Relaxed point defects in La3Mg2Sb3O14 (R-3m)

Each is one defect in a periodic cell, named by the atoms that it adds and removes. Nearby atoms may have rearranged, and its site needn't be the most stable one. Unless it was free, the lattice is the bulk crystal's, which may come from another functional.

O in place of one La atom (La11Mg8O57Sb12, charge -4, atomic moments summing to 0.9 μB), loosely relaxed in r2SCAN:
88
Lattice="0 8.657 5.9152 7.4972 -4.3285 5.9152 7.4972 4.3285 -5.9152" pbc="T T T"
O 7.53 4.262 -3.99
La 9.342 5.376 -3.005
O 5.3 3.081 -1.957
O 9.633 3.084 -1.949
O 7.514 6.773 -1.947
O 7.462 2.773 -0.504
O 9.026 5.219 -0.38
O 5.959 5.234 -0.348
Mg 4.145 6.708 -0.064
Sb 9.366 3.243 -0.007
Sb 13.088 3.249 -0.012
Sb 5.589 3.273 -0.049
Mg 11.315 5.981 -0.039
Sb 7.508 6.485 -0.026
Sb 9.35 9.725 -0.008
Mg 7.634 12.521 -0.047
O 11.223 3.945 0.204
O 2.263 1.297 0.342
O 5.188 1.334 0.342
O 9.759 1.327 0.341
O 6.007 7.772 0.343
O 12.523 1.411 0.401
O 3.716 3.827 0.376
O 8.897 7.837 0.371
O 7.507 10.378 0.396
O 11.249 6.684 1.746
O 8.903 3.34 1.839
O 13.578 3.358 1.826
O 11.211 -0.378 1.859
O 3.745 -0.35 1.875
O 1.603 3.387 1.894
O 5.878 3.408 1.881
O 7.493 6.138 1.89
O 3.811 6.432 1.931
O 5.33 9.913 1.869
O 9.669 9.897 1.899
O 7.483 -0.073 1.951
La 13.066 1.188 2.843
La 5.655 1.053 2.867
La 9.429 1.214 2.929
Mg 7.509 4.317 2.939
La 9.492 7.378 2.925
La 13.052 7.368 2.918
La 5.655 7.554 2.925
Mg 11.238 10.795 2.945
La 3.752 4.289 2.952
La 7.499 10.773 2.977
O 3.751 2.095 3.901
O 7.496 8.58 3.924
O 9.66 -1.278 3.975
O 5.347 -1.243 3.963
O 11.279 1.901 4.005
O 7.446 2.484 3.964
O 1.617 5.237 3.969
O 5.9 5.25 3.987
O 8.976 5.284 4.047
O 3.754 8.935 3.954
O 11.228 8.991 3.975
O 13.656 5.277 4.066
O 11.554 6.58 4.837
O 3.735 4.933 5.45
O 7.476 -1.693 5.455
O 8.838 0.798 5.47
O 5.9 0.896 5.522
O 2.193 7.382 5.548
O 5.284 7.377 5.557
O 9.484 7.443 5.696
Sb 13.004 5.423 5.842
O 13.075 7.619 5.769
Sb 9.341 -1.088 5.876
Sb 7.439 2.152 5.878
O 11.204 4.42 5.854
Sb 5.611 5.388 5.92
Sb 9.408 5.37 5.897
Mg 7.562 8.165 5.903
Sb 11.199 8.599 5.864
Sb 3.743 8.658 5.877
O 5.996 3.471 6.25
O 8.821 3.496 6.327
O 7.462 6.036 6.302
O 7.485 1.778 7.784
O 5.317 5.553 7.829
O 9.633 5.564 7.828
Mg 7.499 -0.034 8.845
La 9.374 3.192 8.754
Mg 11.227 6.498 8.844
La 7.489 6.426 8.909
O 7.558 4.225 9.8

O in place of one Mg atom (La12Mg7O57Sb12, charge +2), loosely relaxed in r2SCAN:
88
Lattice="0 8.657 5.9152 7.4972 -4.3285 5.9152 7.4972 4.3285 -5.9152" pbc="T T T"
O 7.387 4.859 -5.232
Mg 11.247 2.154 -2.942
Mg 7.502 8.647 -2.946
O 9.586 3.073 -1.953
O 5.419 3.08 -1.938
O 7.515 6.763 -1.933
O 6.104 5.116 -0.395
O 8.932 5.1 -0.409
O 7.502 2.465 -0.325
Sb 3.744 -0.015 0.024
Mg 7.07 0.172 -0.008
Sb 5.66 3.229 0.006
Sb 9.363 3.201 -0.008
Sb 1.9 3.279 -0.008
Sb 7.534 6.452 0.011
Sb 5.622 9.652 0.005
Sb 9.39 9.662 0.019
O 5.284 1.264 0.348
O 2.313 1.339 0.429
O 9.824 1.296 0.397
O 12.735 1.317 0.436
O 3.787 3.797 0.391
O 11.233 3.791 0.399
O 6.032 7.732 0.368
O 9.072 7.709 0.351
O 7.508 10.135 0.486
O 3.737 -0.309 1.946
O 11.283 -0.329 1.946
O 1.592 3.403 1.917
O 5.915 3.385 1.931
O 9.076 3.386 1.914
O 13.417 3.393 1.93
O 7.523 6.163 1.939
O 5.328 9.867 1.921
O 9.673 9.86 1.938
O 7.44 -0.006 1.963
O 3.658 6.553 1.966
O 11.307 6.568 1.991
La 7.498 -2.062 2.934
La 9.352 1.083 2.915
La 11.223 4.348 2.884
La 3.759 4.352 2.883
La 5.626 7.546 2.904
La 1.95 1.138 3.04
La 5.613 1.102 3.016
Mg 7.506 4.316 2.966
La 1.911 7.56 3.008
La 9.368 7.556 3.001
La 13.079 7.56 2.988
La 7.498 10.736 2.955
Mg 3.762 10.81 2.97
La 13.029 1.142 3.077
O 3.707 2.201 3.949
O 11.24 2.177 3.93
O 7.454 8.72 3.925
O 5.315 -1.232 4.008
O 9.687 -1.221 3.989
O 7.5 2.451 4.019
O 1.608 5.231 4.008
O 9.116 5.228 4.007
O 13.388 5.229 3.996
O 5.883 5.267 3.995
O 3.749 8.963 4.019
O 11.283 8.977 4.024
O 7.508 -1.376 5.389
O 2.387 7.241 5.515
O 9.843 7.292 5.533
O 12.668 7.253 5.515
O 5.923 0.928 5.614
O 9.098 0.945 5.617
O 11.234 4.632 5.598
O 3.789 4.696 5.59
O 5.317 7.393 5.602
O 14.939 8.286 5.716
Sb 5.622 -1.049 5.922
Sb 7.494 2.147 5.944
Mg 10.842 2.446 5.897
Mg 3.981 2.551 5.924
Sb 5.654 5.426 5.924
Sb 9.384 5.403 5.931
Sb 11.263 8.628 5.939
O 5.986 3.46 6.263
O 8.997 3.454 6.278
O 7.52 6 6.298
O 7.495 1.899 7.881
O 9.617 5.543 7.871
O 5.397 5.555 7.86
O 7.503 4.45 10.327

O in place of one Mg atom (La12Mg7O57Sb12, charge -2), loosely relaxed in r2SCAN:
88
Lattice="0 8.657 5.9152 7.4972 -4.3285 5.9152 7.4972 4.3285 -5.9152" pbc="T T T"
O 7.527 4.313 -3.572
La 9.377 5.398 -2.952
Mg 7.494 8.657 -2.953
O 5.309 3.066 -1.918
O 9.687 3.05 -1.891
O 7.481 6.851 -1.913
O 7.482 2.628 -0.373
O 8.891 5.147 -0.392
O 5.972 5.193 -0.357
Sb 11.207 0 0
Sb 5.616 3.229 -0.015
Sb 9.354 3.247 0.005
Sb 1.883 3.293 0.022
Sb 13.083 3.282 -0.002
Mg 4.133 6.232 0.011
Sb 7.484 6.496 -0.01
Sb 9.35 9.743 -0.012
O 5.184 1.325 0.392
O 9.655 1.266 0.361
O 2.366 1.403 0.429
O 3.766 3.987 0.352
O 11.212 3.965 0.369
O 5.902 7.715 0.35
O 8.924 7.813 0.395
O 7.458 10.21 0.426
O 12.492 1.44 0.459
O 3.737 -0.352 1.905
O 11.213 -0.338 1.915
O 1.611 3.433 1.939
O 5.901 3.408 1.908
O 9.1 3.391 1.935
O 13.394 3.44 1.911
O 7.478 6.161 1.913
O 5.318 9.854 1.938
O 9.67 9.91 1.899
O 7.549 -0.013 1.975
O 3.832 6.439 1.975
O 11.294 6.472 1.978
La 5.64 1.047 2.885
La 13.151 1.066 2.869
La 1.966 7.52 2.873
La 9.398 7.569 2.883
La 7.508 10.816 2.934
La 7.506 -2.165 3.025
La 9.394 1.081 3.014
La 3.757 4.287 3.015
Mg 7.491 4.324 2.958
La 11.253 4.31 2.998
La 5.663 7.58 3.028
La 13.137 7.565 3.048
Mg 3.742 10.815 2.962
Mg 11.246 10.814 2.965
O 5.298 -1.188 3.999
O 9.677 -1.229 4.023
O 3.824 2.14 3.971
O 11.29 2.138 3.974
O 7.482 2.471 3.998
O 1.592 5.226 3.985
O 5.909 5.229 4.019
O 13.395 5.214 4.021
O 9.082 5.264 3.991
O 7.557 8.618 3.965
O 3.753 8.987 3.988
O 11.177 8.978 4.001
O 7.486 -1.409 5.489
O 11.194 4.755 5.541
O 12.489 7.211 5.506
O 2.358 7.281 5.458
O 5.202 7.339 5.533
O 5.917 0.931 5.587
O 9.01 0.916 5.565
O 3.737 4.751 5.552
O 9.649 7.394 5.582
Mg 4.165 2.086 5.933
Sb 7.485 2.165 5.923
Sb 5.598 5.419 5.936
Sb 9.345 5.424 5.917
Sb 13.073 5.364 5.935
Mg 7.868 8.531 5.928
Sb 3.716 8.655 5.906
O 5.949 3.444 6.271
O 8.847 3.546 6.328
O 7.475 6.084 6.279
O 7.494 1.81 7.829
O 5.338 5.566 7.846
O 9.672 5.588 7.824
O 7.704 4.22 9.707
O 6.593 4.86 10.39

O in place of one Mg atom (La12Mg7O57Sb12, charge +1, atomic moments summing to 0.9 μB), loosely relaxed in r2SCAN:
88
Lattice="0 8.657 5.9152 7.4972 -4.3285 5.9152 7.4972 4.3285 -5.9152" pbc="T T T"
O 7.518 4.59 -4.876
Mg 7.5 8.649 -2.954
O 5.405 3.084 -1.96
O 9.595 3.075 -1.968
O 7.512 6.778 -1.953
O 6.095 5.127 -0.425
O 8.923 5.107 -0.432
O 7.495 2.508 -0.349
O 7.515 12.524 -0.082
Sb 3.786 -0.012 0.014
Mg 7.224 0.335 -0.01
Sb 5.641 3.247 -0.016
Sb 9.366 3.214 -0.022
Sb 1.903 3.271 -0.009
Sb 13.103 3.254 0.004
Sb 7.524 6.46 -0.011
Sb 5.603 9.657 -0.003
Sb 9.4 9.661 0.007
O 5.323 1.27 0.34
O 9.089 7.699 0.333
O 9.715 1.269 0.354
O 2.427 1.386 0.432
O 12.613 1.362 0.441
O 3.784 3.885 0.352
O 11.221 3.852 0.366
O 6.009 7.727 0.356
O 7.507 10.092 0.475
O 3.755 -0.323 1.935
O 11.249 -0.334 1.936
O 1.6 3.414 1.912
O 5.904 3.399 1.914
O 9.082 3.391 1.905
O 13.406 3.406 1.923
O 7.518 6.162 1.919
O 5.322 9.878 1.91
O 9.676 9.872 1.92
O 7.453 -0.016 1.971
O 3.647 6.562 1.978
O 11.316 6.582 2.01
La 9.356 1.085 2.924
La 3.757 4.357 2.883
La 11.232 4.35 2.882
La 5.631 7.559 2.915
La 7.499 10.763 2.896
La 7.495 -2.083 2.962
La 1.944 1.139 2.978
La 5.614 1.096 3.013
La 13.041 1.143 2.989
Mg 7.504 4.318 2.957
La 1.902 7.576 3.046
La 9.349 7.572 3.001
La 13.093 7.574 3.044
Mg 3.756 10.812 2.959
Mg 11.247 10.81 2.962
O 3.709 2.197 3.939
O 11.248 2.171 3.914
O 7.46 8.756 3.909
O 5.326 -1.24 3.997
O 9.67 -1.229 3.987
O 7.496 2.457 4.014
O 1.597 5.232 4.003
O 9.106 5.233 4.004
O 13.398 5.225 3.995
O 5.893 5.264 3.996
O 3.769 8.972 4.01
O 11.251 8.98 4.012
O 7.505 -1.435 5.445
O 2.452 7.221 5.494
O 12.589 7.225 5.495
O 9.767 7.311 5.547
O 5.937 0.91 5.598
O 9.082 0.938 5.602
O 11.224 4.627 5.585
O 3.789 4.679 5.577
O 5.334 7.379 5.59
Sb 7.485 2.149 5.941
Mg 10.845 2.405 5.895
Mg 3.954 2.541 5.929
Sb 5.65 5.417 5.927
Sb 9.379 5.399 5.933
Sb 11.229 8.641 5.93
O 5.971 3.447 6.265
O 8.999 3.445 6.277
O 7.513 5.93 6.346
O 7.494 1.903 7.882
O 5.376 5.543 7.864
O 9.631 5.534 7.874
O 7.515 4.54 10.493

O in place of one Mg atom (La12Mg7O57Sb12, charge -1, atomic moments summing to 0.9 μB), loosely relaxed in r2SCAN:
88
Lattice="0 8.657 5.9152 7.4972 -4.3285 5.9152 7.4972 4.3285 -5.9152" pbc="T T T"
O 7.527 4.315 -3.597
La 9.376 5.399 -2.955
Mg 7.493 8.65 -2.954
O 9.686 3.048 -1.896
O 5.315 3.066 -1.922
O 7.482 6.848 -1.915
O 7.486 2.604 -0.361
O 8.901 5.148 -0.387
O 5.978 5.189 -0.35
Sb 5.614 3.222 -0.019
Sb 9.355 3.248 0
Sb 1.881 3.287 0.022
Mg 4.188 6.235 0.02
Sb 7.49 6.495 -0.013
Sb 5.575 9.686 0.022
Sb 9.347 9.744 -0.017
O 3.762 3.992 0.347
O 5.897 7.709 0.348
O 5.176 1.32 0.386
O 9.678 1.266 0.355
O 2.355 1.398 0.419
O 12.543 1.409 0.428
O 11.223 3.933 0.369
O 8.931 7.812 0.385
O 7.455 10.21 0.413
O 3.736 -0.354 1.903
O 11.217 -0.341 1.909
O 1.609 3.44 1.937
O 5.896 3.407 1.906
O 9.101 3.39 1.931
O 13.397 3.437 1.901
O 7.478 6.167 1.912
O 5.311 9.853 1.937
O 9.668 9.907 1.895
O 7.568 -0.012 1.96
O 3.795 6.469 1.981
O 11.309 6.467 1.968
La 5.633 1.059 2.872
La 13.159 1.063 2.871
La 1.974 7.517 2.876
La 9.384 7.568 2.874
La 7.506 10.82 2.922
La 7.546 -2.083 2.961
La 9.402 1.102 3.032
La 3.76 4.292 3.01
Mg 7.486 4.326 2.953
La 11.239 4.295 2.998
La 13.09 7.49 3.003
La 5.667 7.579 3.043
Mg 3.746 10.815 2.963
Mg 11.248 10.809 2.96
O 5.326 -1.195 3.982
O 9.67 -1.218 4.012
O 3.832 2.144 3.958
O 11.292 2.143 3.988
O 7.483 2.481 3.996
O 1.591 5.243 3.974
O 5.91 5.228 4.023
O 13.378 5.208 4.013
O 9.08 5.261 3.987
O 7.566 8.622 3.958
O 3.736 8.978 3.981
O 11.196 8.955 3.991
O 7.496 -1.476 5.482
O 11.186 4.771 5.55
O 12.54 7.224 5.499
O 2.322 7.296 5.454
O 5.174 7.323 5.535
O 5.919 0.927 5.586
O 8.974 0.902 5.565
O 3.733 4.754 5.554
O 9.646 7.396 5.589
Sb 5.601 -1.053 5.9
Mg 4.173 2.077 5.913
Sb 7.478 2.169 5.916
Sb 5.593 5.413 5.939
Sb 9.335 5.424 5.91
Mg 7.945 8.644 5.908
Sb 11.22 8.643 5.909
Sb 3.704 8.654 5.905
O 5.93 3.431 6.269
O 8.837 3.548 6.341
O 7.469 6.067 6.288
O 7.476 1.853 7.846
O 9.627 5.579 7.839
O 5.377 5.535 7.869
O 7.652 4.255 10.043
O 6.535 4.896 10.398

O in place of one Sb atom (La12Mg8O57Sb11, charge +1, atomic moments summing to 1.7 μB), loosely relaxed in r2SCAN:
88
Lattice="0 8.657 5.9152 7.4972 -4.3285 5.9152 7.4972 4.3285 -5.9152" pbc="T T T"
O 7.48 4.317 -3.924
La 9.295 5.474 -2.982
La 7.548 2.176 -2.91
Mg 3.897 2.417 -2.916
La 5.629 5.444 -2.936
O 5.406 3.137 -1.873
O 9.727 3.133 -1.935
O 7.515 6.826 -1.899
O 7.55 2.666 -0.376
O 6.039 5.216 -0.338
O 9.02 5.203 -0.347
Sb 11.33 0.014 0.001
Mg 6.842 0.152 -0.005
Sb 9.408 3.242 -0.013
Mg 10.898 6.16 0.038
Sb 7.517 6.498 0.029
Sb 5.716 9.809 0.016
Mg 7.563 12.776 0.008
Sb 5.661 3.264 0.056
Sb 9.43 9.63 0.071
O 1.783 1.313 0.313
O 12.757 1.373 0.346
O 9.128 7.697 0.35
O 7.614 10.472 0.328
O 9.896 1.354 0.371
O 3.751 3.931 0.355
O 11.243 4.014 0.353
O 5.325 1.401 0.47
O 6.23 7.938 0.454
O 3.437 -0.563 1.673
O 11.301 -0.261 1.92
O 1.616 3.44 1.923
O 9.126 3.414 1.906
O 13.383 3.426 1.92
O 5.466 10.017 1.932
O 7.426 -0.023 1.957
O 5.917 3.508 1.972
O 7.509 6.196 1.953
O 3.738 6.393 1.987
O 11.185 6.445 2.014
O 9.658 9.805 1.978
La 5.637 1.129 2.934
La 9.342 1.081 2.853
La 5.585 7.583 2.898
La 7.465 -2.167 3.041
Mg 7.537 4.334 2.957
La 11.278 4.299 3.029
Mg 14.973 4.31 2.956
Mg 11.247 10.711 3.002
La 3.835 4.309 3.063
La 9.338 7.533 3.091
O 3.219 9.208 3.05
O 5.278 -1.195 3.973
O 9.691 -1.186 3.996
O 3.697 2.094 3.963
O 11.207 2.107 3.963
O 7.51 2.474 3.967
O 5.995 5.227 4.009
O 9.132 5.197 4.027
O 13.431 5.281 4.012
O 7.43 8.684 3.957
O 11.265 8.934 3.997
O 1.609 5.229 4.071
O 7.477 -1.513 5.483
O 6.026 0.891 5.518
O 3.822 4.984 5.518
O 5.514 7.364 5.457
O 9.054 0.927 5.577
O 11.35 4.779 5.619
O 9.949 7.241 5.602
O 12.865 7.423 5.572
O 2.258 7.421 5.717
Sb 5.593 -1.018 5.907
Sb 9.367 -1.015 5.906
Mg 10.969 1.791 5.929
Sb 7.488 2.185 5.886
Sb 9.483 5.33 5.919
Sb 5.745 5.483 5.921
O 3.394 8.143 6.246
O 9.074 3.41 6.299
O 6.109 3.547 6.315
O 7.684 5.887 6.49
O 7.46 1.786 7.794
O 5.371 5.628 7.836
O 9.722 5.478 8.029
La 5.577 3.246 8.799
La 9.244 3.036 8.852
O 7.49 4.264 9.851

O in place of one Sb atom (La12Mg8O57Sb11, charge +3, atomic moments summing to 1.7 μB), loosely relaxed in r2SCAN:
88
Lattice="0 8.657 5.9152 7.4972 -4.3285 5.9152 7.4972 4.3285 -5.9152" pbc="T T T"
O 7.44 4.359 -3.947
La 7.558 2.201 -2.913
La 5.614 5.48 -2.86
Mg 3.872 2.545 -2.837
O 9.705 3.117 -1.957
O 5.433 3.142 -1.862
O 7.535 6.836 -1.903
O 7.546 2.618 -0.351
O 9.025 5.188 -0.369
O 6.069 5.205 -0.34
Sb 11.29 -0.006 0.015
Mg 14.555 0.113 0.002
Mg 6.91 0.255 -0.004
Sb 9.406 3.239 -0.025
Mg 10.877 6.184 0.024
Sb 7.533 6.48 0.016
Sb 5.71 9.772 -0.021
Sb 5.661 3.276 0.076
Sb 9.424 9.587 0.103
O 1.998 1.333 0.31
O 12.81 1.301 0.297
O 11.255 3.981 0.334
O 9.891 1.351 0.36
O 3.758 3.955 0.355
O 9.138 7.667 0.358
O 6.194 7.901 0.432
O 7.584 10.36 0.427
O 5.307 1.408 0.485
O 3.517 -0.621 1.649
O 11.294 -0.22 1.937
O 9.125 3.415 1.893
O 13.384 3.405 1.92
O 1.618 3.475 1.934
O 7.51 6.186 1.941
O 5.368 9.975 1.939
O 7.419 0.003 1.952
O 5.899 3.522 2
O 3.686 6.423 2.022
O 11.179 6.452 1.999
O 9.675 9.809 1.989
La 5.63 7.506 2.836
O 3.364 9.291 2.794
La 9.323 1.11 2.864
La 1.8 1.15 2.901
Mg 7.546 4.329 2.945
La 13.059 7.552 2.886
La 7.445 -2.117 3.02
La 5.634 1.145 2.967
La 3.78 4.305 3.046
La 11.27 4.302 2.979
Mg 14.977 4.311 2.954
Mg 11.248 10.68 3.039
La 9.341 7.538 3.085
O 7.394 8.681 3.947
O 5.304 -1.227 3.982
O 9.666 -1.187 3.997
O 3.689 2.099 3.954
O 11.178 2.14 3.981
O 7.503 2.509 3.992
O 9.12 5.197 3.988
O 6.017 5.302 4.042
O 13.43 5.284 3.988
O 11.265 8.901 4.013
O 1.594 5.274 4.111
O 6.092 0.837 5.516
O 3.826 4.92 5.532
O 5.568 7.358 5.474
O 7.501 -1.669 5.553
O 9.038 0.915 5.567
O 11.335 4.78 5.614
O 9.91 7.23 5.622
O 2.511 7.352 5.624
O 12.867 7.409 5.623
Sb 5.612 -1.046 5.914
Sb 9.381 -1.013 5.918
Mg 10.883 1.897 5.947
Sb 7.505 2.168 5.899
Sb 9.456 5.313 5.864
Sb 5.734 5.398 5.956
O 3.513 8.096 6.234
O 9.102 3.4 6.311
O 6.083 3.488 6.322
O 7.666 5.825 6.501
O 7.504 1.807 7.82
O 5.354 5.624 7.838
O 9.779 5.523 7.975
La 9.218 3.057 8.913
O 7.458 4.314 9.865

O in place of one Sb atom (La12Mg8O57Sb11, charge -1, atomic moments summing to 1.7 μB), loosely relaxed in r2SCAN:
88
Lattice="0 8.657 5.9152 7.4972 -4.3285 5.9152 7.4972 4.3285 -5.9152" pbc="T T T"
O 7.446 4.304 -3.895
Mg 3.784 2.226 -2.921
La 7.501 2.157 -2.922
La 5.603 5.409 -2.922
O 5.354 3.095 -1.897
O 9.697 3.109 -1.944
O 7.52 6.834 -1.919
O 7.536 2.662 -0.394
O 6.094 5.166 -0.391
O 9.058 5.212 -0.358
Mg 0.285 0.034 0.044
Sb 11.325 0.002 0.004
Mg 6.827 0.105 -0.016
Sb 5.623 3.239 0.033
Sb 9.386 3.244 -0.024
Mg 11.052 6.107 0.007
Sb 7.536 6.48 0.005
Sb 5.686 9.768 0.009
Sb 9.405 9.644 0.061
O 12.77 1.362 0.335
O 9.098 7.722 0.339
O 1.815 1.36 0.434
O 9.907 1.363 0.38
O 3.732 3.89 0.369
O 11.228 3.984 0.36
O 6.204 7.885 0.431
O 7.577 10.42 0.369
O 5.357 1.378 0.49
O 3.483 -0.571 1.711
O 11.289 -0.309 1.922
O 7.442 -0.018 1.926
O 9.106 3.404 1.903
O 13.39 3.423 1.902
O 1.602 3.538 1.941
O 5.901 3.519 1.949
O 7.555 6.156 1.925
O 3.716 6.444 1.947
O 5.382 9.938 1.917
O 11.232 6.454 1.997
O 9.66 9.808 1.971
La 5.621 1.146 2.903
La 9.35 1.054 2.861
La 1.802 1.174 2.859
La 5.624 7.54 2.935
La 7.498 -2.157 2.959
La 3.775 4.324 3.003
Mg 7.526 4.325 2.957
La 11.264 4.303 3.022
La 1.89 7.572 2.977
Mg 11.242 10.712 3.001
La 9.354 7.541 3.056
O 3.752 8.942 3.769
O 3.706 2.114 3.932
O 5.229 -1.16 3.953
O 9.665 -1.213 3.989
O 11.178 2.121 3.965
O 7.491 2.452 3.977
O 5.959 5.197 3.992
O 9.125 5.209 4.033
O 13.436 5.261 4.002
O 7.459 8.667 3.969
O 11.286 8.95 3.996
O 1.608 5.326 4.061
O 7.431 -1.389 5.369
O 3.793 4.945 5.511
O 5.477 7.335 5.473
O 9.921 7.283 5.531
O 12.802 7.368 5.543
O 9.02 0.899 5.567
O 5.909 0.957 5.587
O 11.323 4.761 5.557
O 2.24 7.426 5.761
Sb 9.341 -1.091 5.92
Sb 5.584 -1.014 5.885
Mg 10.783 1.979 5.921
Sb 7.477 2.173 5.906
Sb 9.459 5.382 5.948
Sb 5.704 5.454 5.909
O 9.078 3.403 6.266
O 6.101 3.54 6.328
O 3.433 8.111 6.274
O 7.602 5.929 6.369
O 7.51 1.85 7.829
O 5.36 5.601 7.835
O 9.733 5.543 7.868
La 5.637 3.249 8.847
Mg 7.498 0.031 8.87
O 7.538 4.329 9.886

O in place of one Sb atom (La12Mg8O57Sb11, charge -3), loosely relaxed in r2SCAN:
88
Lattice="0 8.657 5.9152 7.4972 -4.3285 5.9152 7.4972 4.3285 -5.9152" pbc="T T T"
O 7.472 4.325 -3.96
La 5.626 5.39 -2.939
O 9.709 3.117 -1.967
O 5.348 3.055 -1.904
O 7.513 6.804 -1.944
O 7.565 2.653 -0.42
O 6.119 5.118 -0.436
O 9.025 5.205 -0.36
Mg 0.462 0.181 -0.026
Mg 7.023 0.257 0.045
Sb 1.884 3.213 0.004
Sb 5.644 3.229 0.033
Sb 9.404 3.247 -0.038
Mg 10.794 6.322 -0.007
Sb 7.489 6.503 -0.017
Sb 5.594 9.694 0.006
Sb 9.335 9.752 -0.002
O 11.248 3.993 0.336
O 5.855 7.688 0.296
O 9.103 7.718 0.305
O 2.049 1.34 0.439
O 9.855 1.345 0.377
O 12.684 1.365 0.411
O 3.76 3.778 0.411
O 5.471 1.392 0.523
O 7.444 9.869 0.596
O 4.024 -0.527 1.847
O 11.26 -0.337 1.929
O 9.117 3.422 1.892
O 13.382 3.432 1.912
O 1.583 3.492 1.918
O 7.533 6.219 1.901
O 3.709 6.474 1.935
O 9.681 9.858 1.932
O 5.29 9.961 1.892
O 7.527 0.061 1.984
O 5.924 3.569 1.956
O 11.192 6.506 1.966
La 1.921 1.086 2.779
La 7.472 -2.117 2.934
La 5.631 1.178 2.924
Mg 0.016 4.334 2.948
La 11.24 4.35 2.92
La 3.717 4.377 2.93
La 7.478 10.828 2.927
La 9.4 1.069 2.957
Mg 7.5 4.384 2.958
La 9.325 7.615 3.008
La 5.501 7.665 3.009
Mg 3.732 10.717 3.02
Mg 11.271 10.745 2.969
La 1.938 7.634 3.151
O 3.756 8.771 3.714
O 3.695 2.153 3.946
O 9.659 -1.256 3.988
O 5.293 -1.214 3.997
O 11.251 2.215 3.955
O 7.529 2.523 3.996
O 1.596 5.153 3.997
O 13.399 5.231 4.005
O 5.913 5.35 4.033
O 9.086 5.252 3.996
O 7.45 8.708 4.021
O 11.276 8.967 4.012
O 7.461 -1.646 5.493
O 8.99 0.837 5.508
O 6.065 0.865 5.516
O 3.755 4.962 5.501
O 9.882 7.291 5.489
O 12.75 7.304 5.526
O 11.221 4.71 5.56
O 1.687 7.301 5.558
Sb 5.621 -1.045 5.899
Sb 7.537 2.152 5.918
Mg 11.157 2.567 5.93
Sb 5.639 5.391 5.949
Sb 9.354 5.418 5.919
O 5.395 7.439 5.881
Sb 11.294 8.642 5.928
O 9.064 3.441 6.242
O 6.101 3.501 6.302
O 7.502 6.033 6.284
O 4.016 7.823 6.364
O 7.487 1.836 7.831
O 9.596 5.63 7.818
O 5.353 5.495 7.871
La 5.66 3.238 8.875
O 7.439 4.446 9.842

O in place of one Sb atom (La12Mg8O57Sb11, charge -5), loosely relaxed in r2SCAN:
88
Lattice="0 8.657 5.9152 7.4972 -4.3285 5.9152 7.4972 4.3285 -5.9152" pbc="T T T"
O 7.565 4.345 -4.024
O 5.356 3.086 -1.974
O 7.493 6.831 -1.971
O 9.535 2.706 -1.918
O 8.919 5.074 -0.501
O 7.48 2.63 -0.389
O 6.003 5.206 -0.429
Sb 9.365 3.16 -0.061
Mg 4.224 6.423 -0.083
Sb 7.554 6.472 -0.058
Mg 0.713 0.209 -0.047
Mg 6.817 0.157 -0.005
Sb 5.606 3.232 -0.031
O 3.749 4.008 0.243
O 5.957 7.699 0.258
O 9.102 7.741 0.26
O 9.801 1.259 0.441
O 12.657 1.27 0.423
O 2.222 1.431 0.437
O 5.308 1.407 0.433
O 11.239 3.727 0.375
O 7.439 10.034 0.46
O 3.799 6.549 1.827
O 11.244 -0.402 1.911
O 7.459 0.04 1.934
O 9.079 3.402 1.865
O 13.406 3.396 1.856
O 1.601 3.578 1.881
O 5.889 3.574 1.874
O 7.572 6.183 1.855
O 11.241 6.567 1.947
O 9.665 9.818 1.879
O 5.311 9.922 1.851
O 3.749 -0.338 2.263
La 13.161 1.033 2.837
La 11.246 4.337 2.832
La 3.742 4.458 2.847
La 9.356 1.063 2.929
La 1.942 1.217 2.856
La 5.562 1.218 2.867
Mg 7.485 4.355 2.909
La 7.507 10.833 2.885
La 1.979 7.644 3.015
La 9.32 7.602 2.991
Mg 3.735 10.719 2.955
Mg 11.248 10.731 2.98
La 5.499 7.675 3.106
O 3.748 0.091 3.686
O 3.717 8.817 3.671
O 9.64 -1.244 3.946
O 11.308 2.159 3.86
O 1.569 5.219 3.948
O 9.092 5.208 3.945
O 5.47 -1.607 3.987
O 3.747 2.542 3.975
O 7.488 2.523 3.955
O 5.919 5.23 3.957
O 13.384 5.214 3.955
O 7.477 8.729 3.969
O 11.243 8.926 3.997
O 6.022 0.767 5.425
O 8.867 0.816 5.433
O 11.231 4.658 5.478
O 3.743 4.884 5.527
O 9.835 7.239 5.452
O 12.664 7.249 5.474
O 1.952 7.339 5.538
O 7.506 -1.755 5.554
O 5.481 7.351 5.558
Sb 5.624 -1.157 5.844
Sb 9.374 -1.076 5.887
Sb 7.432 2.141 5.869
Mg 3.766 2.786 5.909
Sb 9.379 5.33 5.872
Sb 13.075 5.335 5.877
Sb 1.841 5.468 5.862
Sb 5.647 5.475 5.872
Sb 11.233 8.593 5.916
O 5.88 3.426 6.189
O 8.886 3.446 6.281
O 7.538 5.856 6.33
O 7.377 1.821 7.779
O 5.334 5.492 7.802
O 9.669 5.611 7.754
Mg 7.493 0.021 8.82
La 7.504 6.513 8.799
La 5.67 3.277 8.912
O 7.534 4.396 9.844
